Relaxed structures: AgAlSeTe

In AgAlSeTe, every Ag atom was replaced by K or Au. Each began in the structure of AgAlSeTe, and the atoms and the lattice relaxed within its symmetry.

AgAlSeTe (I212121), relaxed in PBEsol+D3 (GPAW):
{"group": "I2_12_12_1", "cell": {"a": 5.989, "b": 6.131, "c": 11.362}, "sites": [["Ag", "4c", 0, 0.25, 0.6111], ["Al", "4c", 0, 0.25, 0.1166], ["Se", "4b", 0.25, 0.0323, 0], ["Te", "4a", 0.239, 0.5, 0.25]]}

AuAlSeTe (I212121), unstable to distortion according to a learned potential, relaxed in PBEsol (our DFT code):
{"group": "I2_12_12_1", "cell": {"a": 6.025, "b": 6.065, "c": 11.656}, "sites": [["Al", "4c", 0, 0.25, 0.113], ["Au", "4c", 0, 0.25, 0.6205], ["Se", "4b", 0.25, 0.0223, 0], ["Te", "4a", 0.235, 0.5, 0.25]]}

AuAlSeTe (I212121), unstable to distortion according to a learned potential, relaxed in PBEsol+D3 (GPAW):
{"group": "I2_12_12_1", "cell": {"a": 5.977, "b": 6.025, "c": 11.515}, "sites": [["Al", "4c", 0, 0.25, 0.1135], ["Au", "4c", 0, 0.25, 0.6191], ["Se", "4b", 0.25, 0.0233, 0], ["Te", "4a", 0.2353, 0.5, 0.25]]}

KAlSeTe (I212121), held on the lattice of AgAlSeTe, relaxed in r2SCAN (our DFT code):
{"group": "I2_12_12_1", "cell": {"a": 6.111, "b": 6.311, "c": 11.449}, "sites": [["Al", "4c", 0, 0.25, 0.1284], ["K", "4c", 0, 0.25, 0.5573], ["Se", "4b", 0.25, 0.1122, 0], ["Te", "4a", 0.228, 0.5, 0.25]]}

KAlSeTe (I212121), held on the lattice of AgAlSeTe, relaxed in PBEsol (our DFT code):
{"group": "I2_12_12_1", "cell": {"a": 6.039, "b": 6.18, "c": 11.519}, "sites": [["Al", "4c", 0, 0.25, 0.1317], ["K", "4c", 0, 0.25, 0.5545], ["Se", "4b", 0.25, 0.1168, 0], ["Te", "4a", 0.2398, 0.5, 0.25]]}
